Relaxed structures from a DFT study of these cases:
- solid Hf(C5Me5)(CH6B)3 (CH6B has SMILES [BH3-]C); molecular crystal, 4 formula units per primitive cell, hypothetical packing copied from the Zr analogue
- gaseous Hf(C5Me5)(CH6B)3 (CH6B has SMILES [BH3-]C); 4 formula units per primitive cell, hypothetical packing copied from the Zr analogue

They can include metastable forms, forms that only their symmetry keeps from distorting, and reference structures, such as a clean host or a free molecule. Many lattices were held, and may come from another functional.

The crystal (HfB3C13H33), relaxed in rev-vdW-DF2 with the lattice free:
{"group": "P4_3", "cell": {"a": 7.77, "c": 28.203}, "sites": [["B", "4a", 0.0906, 0.713, 0.2313], ["B", "4a", 0.1151, 0.4824, 0.041], ["B", "4a", 0.2131, 0.4877, 0.9126], ["C", "4a", 0.0367, 0.9447, 0.6523], ["C", "4a", 0.0465, 0.861, 0.7637], ["C", "4a", 0.0903, 0.3823, 0.7353], ["C", "4a", 0.1073, 0.1523, 0.2319], ["C", "4a", 0.1113, 0.5943, 0.0883], ["C", "4a", 0.1118, 0.1136, 0.1821], ["C", "4a", 0.1499, 0.6617, 0.3643], ["C", "4a", 0.1561, 0.7209, 0.4147], ["C", "4a", 0.2193, 0.7283, 0.4949], ["C", "4a", 0.2193, 0.6213, 0.4536], ["C", "4a", 0.2862, 0.5957, 0.8692], ["C", "4a", 0.2923, 0.6785, 0.542], ["C", "4a", 0.2937, 0.444, 0.4503], ["H", "4a", 0.0046, 0.9669, 0.1239], ["H", "4a", 0.0097, 0.8945, 0.8003], ["H", "4a", 0.0118, 0.8647, 0.9233], ["H", "4a", 0.0203, 0.3867, 0.602], ["H", "4a", 0.0204, 0.5426, 0.0085], ["H", "4a", 0.041, 0.1385, 0.5014], ["H", "4a", 0.0574, 0.3313, 0.0457], ["H", "4a", 0.0608, 0.7393, 0.3427], ["H", "4a", 0.0785, 0.5482, 0.9314], ["H", "4a", 0.0984, 0.8324, 0.6352], ["H", "4a", 0.0991, 0.4889, 0.7095], ["H", "4a", 0.1045, 0.8371, 0.2602], ["H", "4a", 0.1091, 0.5263, 0.3615], ["H", "4a", 0.1097, 0.7862, 0.1917], ["H", "4a", 0.1098, 0.4383, 0.7709], ["H", "4a", 0.1149, 0.7368, 0.7652], ["H", "4a", 0.1669, 0.7232, 0.082], ["H", "4a", 0.1676, 0.3374, 0.9013], ["H", "4a", 0.187, 0.5354, 0.1172], ["H", "4a", 0.1888, 0.6178, 0.8414], ["H", "4a", 0.2004, 0.2959, 0.7286], ["H", "4a", 0.2206, 0.3615, 0.4258], ["H", "4a", 0.2214, 0.6252, 0.237], ["H", "4a", 0.2344, 0.2489, 0.3204], ["H", "4a", 0.2568, 0.5465, 0.5522], ["H", "4a", 0.2592, 0.4641, 0.0225], ["H", "4a", 0.277, 0.3331, 0.6308], ["H", "4a", 0.2784, 0.6719, 0.3479], ["H", "4a", 0.2969, 0.3803, 0.4851], ["H", "4a", 0.3145, 0.4671, 0.9462], ["H", "4a", 0.3152, 0.4342, 0.2907], ["H", "4a", 0.3954, 0.5287, 0.8523], ["H", "4a", 0.4275, 0.4498, 0.4372], ["Hf", "4a", 0.0885, 0.3175, 0.9715]]}

A free molecule (3 B, 13 C, 33 H and 1 Hf atoms), relaxed in rev-vdW-DF2:
50
pbc="F F F"
H 1.812 1.973 3.099
H 0.467 0.85 3.396
H 0.173 2.381 2.549
H 2.743 -1.482 2.663
H 1.523 -2.527 1.905
H 1.029 -1.317 3.103
H 2.109 3.511 -0.085
H 0.454 3.476 0.564
H 0.734 3.205 -1.168
H 3.548 -1.888 -0.802
H 2.128 -2.046 -1.859
H 2.137 -2.827 -0.266
H 3.086 1.173 -2.407
H 1.405 1.649 -2.728
H 1.905 -0.041 -2.942
H -2.818 -2.254 3.132
H -3.281 -0.571 3.426
H -1.706 -1.166 3.983
H -2.892 2.747 -2.64
H -1.825 3.791 -1.682
H -3.369 3.238 -1.006
H -1.393 -3.975 -2.266
H 0.162 -3.447 -2.937
H -1.356 -2.827 -3.613
H -0.809 -1.507 1.427
H -1.318 0.362 1.757
H -2.558 -0.837 0.777
H -1.326 1.798 0.128
H -0.803 1.242 -1.687
H -2.53 0.628 -0.926
H -0.218 -0.877 -2.052
H -0.25 -2.156 -0.557
H -1.955 -1.47 -1.297
C 0.888 1.553 2.664
C 1.713 -1.506 2.264
C 1.131 3.004 -0.162
C 2.444 -1.925 -0.813
C 2.035 0.849 -2.311
C -2.433 -1.222 3.157
C -2.509 2.929 -1.622
C -0.852 -3.106 -2.673
C 1.183 0.884 1.355
C 1.552 -0.489 1.174
C 1.29 1.538 0.091
C 1.881 -0.68 -0.201
C 1.7 0.568 -0.877
B -1.803 -0.803 1.758
B -1.809 1.63 -1.028
B -0.843 -1.895 -1.642
Hf -0.577 -0.139 -0.121

A free molecule (3 B, 13 C, 33 H and 1 Hf atoms), relaxed in rev-vdW-DF2:
50
pbc="F F F"
H 1.367 3.451 -1.742
H 2.278 2.692 -0.418
H 0.694 3.423 -0.098
H 3.044 0.405 -2.72
H 3.027 -0.912 -1.526
H 3.305 0.758 -0.998
H -2.127 2.856 -2.003
H -1.549 3.151 -0.349
H -2.801 1.929 -0.647
H 1.447 -2.405 -2.152
H 0.469 -1.952 -3.565
H -0.302 -2.706 -2.154
H -2.589 -0.329 -3.157
H -3.168 -0.198 -1.482
H -2.358 -1.681 -2.027
H -3.286 -3.045 1.658
H -4.038 -1.994 0.442
H -3.999 -1.499 2.145
H 3.568 -2.409 2.081
H 3.467 -2.846 0.365
H 2.522 -3.742 1.569
H -0.505 2.924 3.75
H 0.514 3.713 2.533
H 1.247 2.673 3.768
H -1.263 -1.25 2.119
H -2.105 -0.074 0.761
H -1.317 -1.794 0.212
H 0.86 -2.045 0.203
H 2.02 -0.563 0.772
H 0.951 -1.546 2.121
H 0.048 0.423 2.744
H 1.174 1.318 1.382
H -0.773 1.593 1.368
C 1.269 2.838 -0.83
C 2.731 0.133 -1.697
C -1.874 2.366 -1.047
C 0.477 -1.992 -2.462
C -2.352 -0.585 -2.11
C -3.416 -1.994 1.351
C 2.876 -2.737 1.289
C 0.375 2.78 3.103
C 0.602 1.535 -1.15
C 1.253 0.327 -1.536
C -0.811 1.329 -1.251
C 0.243 -0.629 -1.885
C -1.028 -0.001 -1.725
B -2.013 -1.278 1.133
B 1.662 -1.723 1.123
B 0.201 1.507 2.166
Hf -0.018 -0.192 0.574

A free molecule (3 B, 13 C, 33 H and 1 Hf atoms), relaxed in rev-vdW-DF2:
50
pbc="F F F"
H -3.128 -2.487 -0.903
H -1.517 -3.126 -0.51
H -1.779 -2.261 -2.038
H -2.461 -2.156 2.449
H -0.862 -1.626 3.015
H -0.991 -2.836 1.723
H -3.214 0.603 -2.456
H -1.713 -0.169 -3.008
H -1.735 1.57 -2.654
H -2.217 1.324 3.186
H -0.765 2.209 2.669
H -0.608 0.597 3.392
H -2.689 3.097 0.074
H -1.3 3.089 -1.034
H -1.042 3.308 0.706
H 2.243 -3.98 -1.397
H 2.012 -3.169 -2.954
H 0.634 -3.934 -2.142
H 2.529 3.619 -1.84
H 0.899 3.614 -2.538
H 2.194 2.672 -3.299
H 3.245 -0.802 3.42
H 1.944 0.208 4.076
H 3.342 0.961 3.287
H 0.709 -2.12 -0.086
H 0.447 -1.22 -1.818
H 2.251 -1.262 -0.994
H 0.532 0.973 -1.934
H 0.903 2.022 -0.314
H 2.353 0.959 -1.147
H 1.195 1.048 1.58
H 1.089 -0.91 1.728
H 2.65 -0.071 0.834
C -2.046 -2.279 -0.971
C -1.436 -1.912 2.122
C -2.118 0.593 -2.325
C -1.223 1.211 2.719
C -1.641 2.768 -0.04
C 1.548 -3.344 -1.97
C 1.775 2.979 -2.327
C 2.649 0.106 3.235
C -1.726 -0.984 -0.293
C -1.456 -0.817 1.099
C -1.762 0.308 -0.897
C -1.356 0.588 1.363
C -1.543 1.282 0.131
B 1.261 -1.975 -1.214
B 1.416 1.718 -1.427
B 1.915 0.039 1.825
Hf 0.596 -0.027 -0.104
